Relaxed structures from a DFT study of the reaction GeH4(g) + Cl* → H* + GeH3Cl(g) (exchange with a surface group; the two bonds swap partners) at a surface Ge atom on Cl-covered Ge(111)

They can include metastable forms and reference structures, such as a clean host or a free molecule. Learned potentials proposed many of the starting structures, and made any amorphous part.

A slab (Cl9Ge73H13), relaxed in r2SCAN+rVV10 with the first 27 atoms held:
95
Lattice="12.0007 0 0 -6.0004 10.3929 0 0 0 32.5" pbc="T T F"
H 0 0 6
H 4 0 6
H 8.001 0 6
H -2 3.464 6
H 2 3.464 6
H 6 3.464 6
H -4 6.929 6
H 0 6.929 6
H 4 6.929 6
Ge 0 0 7.54
Ge 4 0 7.54
Ge 8.001 0 7.54
Ge -2 3.464 7.54
Ge 2 3.464 7.54
Ge 6 3.464 7.54
Ge -4 6.929 7.54
Ge 0 6.929 7.54
Ge 4 6.929 7.54
Ge 0 2.309 8.357
Ge 4 2.309 8.357
Ge 8.001 2.309 8.357
Ge -2 5.774 8.357
Ge 2 5.774 8.357
Ge 6 5.774 8.357
Ge -4 9.238 8.357
Ge 0 9.238 8.357
Ge 4 9.238 8.357
Ge 0.002 2.308 10.794
Ge 4.003 2.308 10.794
Ge 8.003 2.308 10.794
Ge -1.998 5.772 10.794
Ge 2.003 5.772 10.794
Ge 6.003 5.772 10.794
Ge -3.998 9.236 10.794
Ge 0.003 9.236 10.794
Ge 4.003 9.236 10.794
Ge 2.004 1.152 11.611
Ge 6.005 1.152 11.611
Ge 10.005 1.152 11.611
Ge 0.004 4.617 11.611
Ge 4.005 4.617 11.611
Ge 8.005 4.617 11.611
Ge -1.996 8.08 11.611
Ge 2.004 8.081 11.612
Ge 6.005 8.081 11.612
Ge 2.006 1.15 14.056
Ge 6.007 1.151 14.057
Ge 10.007 1.151 14.057
Ge 0.006 4.616 14.056
Ge 4.007 4.616 14.056
Ge 8.007 4.616 14.057
Ge -1.995 8.079 14.057
Ge 2.006 8.079 14.057
Ge 6.007 8.079 14.058
Ge -1.992 3.46 14.879
Ge 2.008 3.46 14.876
Ge 6.009 3.46 14.878
Ge -3.992 6.924 14.883
Ge 0.007 6.924 14.879
Ge 4.008 6.924 14.879
Ge -5.992 10.388 14.879
Ge -1.992 10.388 14.878
Ge 2.008 10.388 14.879
Ge -1.991 3.459 17.329
Ge 2.01 3.459 17.324
Ge 6.011 3.46 17.328
Ge -3.991 6.924 17.335
Ge 0.009 6.924 17.329
Ge 4.01 6.923 17.329
Ge -5.991 10.387 17.329
Ge -1.991 10.387 17.327
Ge 2.01 10.388 17.329
Ge 0.012 2.304 18.104
Ge 4.011 2.303 18.1
Ge 8.012 2.303 18.107
Ge -1.988 5.767 18.109
Ge 2.011 5.767 18.103
Ge 6.01 5.767 18.111
Ge -3.989 9.234 18.111
Ge 0.011 9.232 18.106
Ge 4.011 9.232 18.107
Cl 0.023 2.307 20.259
Cl 4.01 2.304 20.255
Cl 8.014 2.302 20.262
Cl -1.975 5.761 20.264
Cl 2.014 5.754 20.259
Cl 6.005 5.759 20.266
Cl -3.985 9.243 20.266
Cl 0.013 9.233 20.261
Cl 4.014 9.229 20.262
H 3.272 4.159 22.907
H 2.036 2.006 22.962
H 0.793 4.154 23.03
Ge 2.059 3.438 23.474
H 2.135 3.432 24.993

A slab (Cl9Ge73H13), relaxed in r2SCAN+rVV10 with the first 27 atoms held:
95
Lattice="12.0007 0 0 -6.0004 10.3929 0 0 0 32.5" pbc="T T F"
H 0 0 6
H 4 0 6
H 8.001 0 6
H -2 3.464 6
H 2 3.464 6
H 6 3.464 6
H -4 6.929 6
H 0 6.929 6
H 4 6.929 6
Ge 0 0 7.54
Ge 4 0 7.54
Ge 8.001 0 7.54
Ge -2 3.464 7.54
Ge 2 3.464 7.54
Ge 6 3.464 7.54
Ge -4 6.929 7.54
Ge 0 6.929 7.54
Ge 4 6.929 7.54
Ge 0 2.309 8.357
Ge 4 2.309 8.357
Ge 8.001 2.309 8.357
Ge -2 5.774 8.357
Ge 2 5.774 8.357
Ge 6 5.774 8.357
Ge -4 9.238 8.357
Ge 0 9.238 8.357
Ge 4 9.238 8.357
Ge 0.003 2.307 10.795
Ge 4.003 2.308 10.795
Ge 8.003 2.307 10.794
Ge -1.997 5.772 10.795
Ge 2.003 5.772 10.795
Ge 6.003 5.772 10.794
Ge -3.997 9.236 10.794
Ge 0.003 9.236 10.795
Ge 4.003 9.236 10.794
Ge 2.005 1.151 11.611
Ge 6.005 1.152 11.612
Ge 10.005 1.152 11.611
Ge 0.004 4.616 11.611
Ge 4.005 4.616 11.612
Ge 8.005 4.616 11.611
Ge -1.996 8.08 11.611
Ge 2.004 8.08 11.612
Ge 6.005 8.08 11.611
Ge 2.008 1.148 14.058
Ge 10.008 1.15 14.058
Ge 6.008 1.15 14.058
Ge 0.008 4.614 14.058
Ge 4.008 4.614 14.059
Ge 8.008 4.614 14.058
Ge -1.993 8.078 14.058
Ge 2.007 8.079 14.058
Ge 6.007 8.078 14.057
Ge -1.991 3.458 14.879
Ge 2.01 3.457 14.878
Ge 6.01 3.459 14.881
Ge -3.992 6.923 14.879
Ge 0.009 6.923 14.879
Ge 4.009 6.923 14.88
Ge -5.991 10.386 14.879
Ge -1.991 10.387 14.88
Ge 2.009 10.388 14.881
Ge -1.989 3.457 17.329
Ge 2.01 3.458 17.328
Ge 6.011 3.458 17.332
Ge -3.991 6.922 17.33
Ge 0.01 6.924 17.329
Ge 4.01 6.922 17.331
Ge -5.991 10.384 17.33
Ge -1.991 10.388 17.332
Ge 2.01 10.389 17.333
Ge 0.013 2.3 18.105
Ge 4.011 2.304 18.109
Ge 8.013 2.304 18.112
Ge -1.988 5.767 18.105
Ge 2.011 5.766 18.106
Ge 6.012 5.767 18.11
Ge -3.988 9.231 18.11
Ge 0.011 9.232 18.109
Ge 4.011 9.231 18.11
Cl 0.019 2.296 20.259
Cl 4.019 2.302 20.264
Cl 8.027 2.307 20.267
Cl -1.983 5.763 20.26
Cl 2.012 5.755 20.261
Cl 6.017 5.766 20.265
Cl -3.983 9.227 20.265
Cl 0.018 9.228 20.264
Cl 4.017 9.226 20.265
H -0.296 4.481 22.559
H 1.768 5.543 23.437
Ge 0.434 4.918 23.816
H -0.41 5.938 24.563
H 0.681 3.711 24.705

A slab (Cl8Ge72H10), relaxed in r2SCAN+rVV10 with the first 27 atoms held:
90
Lattice="12.0007 0 0 -6.0004 10.3929 0 0 0 32.5" pbc="T T F"
H 0 0 6
H 4 0 6
H 8.001 0 6
H -2 3.464 6
H 2 3.464 6
H 6 3.464 6
H -4 6.929 6
H 0 6.929 6
H 4 6.929 6
Ge 0 0 7.54
Ge 4 0 7.54
Ge 8.001 0 7.54
Ge -2 3.464 7.54
Ge 2 3.464 7.54
Ge 6 3.464 7.54
Ge -4 6.929 7.54
Ge 0 6.929 7.54
Ge 4 6.929 7.54
Ge 0 2.309 8.357
Ge 4 2.309 8.357
Ge 8.001 2.309 8.357
Ge -2 5.774 8.357
Ge 2 5.774 8.357
Ge 6 5.774 8.357
Ge -4 9.238 8.357
Ge 0 9.238 8.357
Ge 4 9.238 8.357
Ge 0.004 2.305 10.793
Ge 4.005 2.305 10.793
Ge 8.003 2.308 10.795
Ge -1.997 5.773 10.794
Ge 2.004 5.773 10.792
Ge 6.004 5.772 10.794
Ge -3.997 9.236 10.797
Ge 0.002 9.236 10.795
Ge 4.007 9.235 10.793
Ge 2.006 1.152 11.614
Ge 6.005 1.151 11.609
Ge 10.005 1.152 11.608
Ge 0.005 4.616 11.607
Ge 4.005 4.614 11.606
Ge 8.007 4.617 11.609
Ge -1.994 8.081 11.614
Ge 2.007 8.083 11.606
Ge 6.005 8.079 11.614
Ge 4.008 4.614 14.05
Ge 2.009 8.08 14.05
Ge 6.007 1.148 14.054
Ge 10.008 1.149 14.053
Ge 2.009 1.155 14.062
Ge 0.008 4.614 14.052
Ge 8.008 4.615 14.055
Ge -1.988 8.078 14.061
Ge 6.007 8.079 14.062
Ge -1.991 3.458 14.871
Ge 2.009 3.464 14.876
Ge 6.01 3.458 14.871
Ge -3.99 6.924 14.879
Ge 0.015 6.921 14.875
Ge 4.006 6.919 14.875
Ge -5.991 10.389 14.88
Ge -1.992 10.388 14.88
Ge 2.01 10.388 14.871
Ge -1.991 3.46 17.321
Ge 2.011 3.489 17.323
Ge 6.01 3.458 17.321
Ge -3.989 6.92 17.332
Ge 0.036 6.905 17.321
Ge 3.986 6.909 17.322
Ge -5.989 10.388 17.332
Ge -1.987 10.388 17.332
Ge 2.011 10.386 17.321
Ge 0.019 2.312 18.091
Ge 4.005 2.311 18.094
Ge 8.012 2.302 18.096
Ge -1.977 5.77 18.095
Ge 6.002 5.77 18.09
Ge -3.987 9.23 18.104
Ge 0.016 9.219 18.092
Ge 4.01 9.221 18.091
Ge 2.013 5.768 18.17
H 2.018 5.772 19.7
Cl 5.971 5.76 20.249
Cl 0.04 2.347 20.252
Cl 3.999 2.338 20.254
Cl 8.014 2.301 20.253
Cl -1.941 5.76 20.255
Cl -3.982 9.223 20.261
Cl 0.047 9.182 20.253
Cl 3.994 9.188 20.25
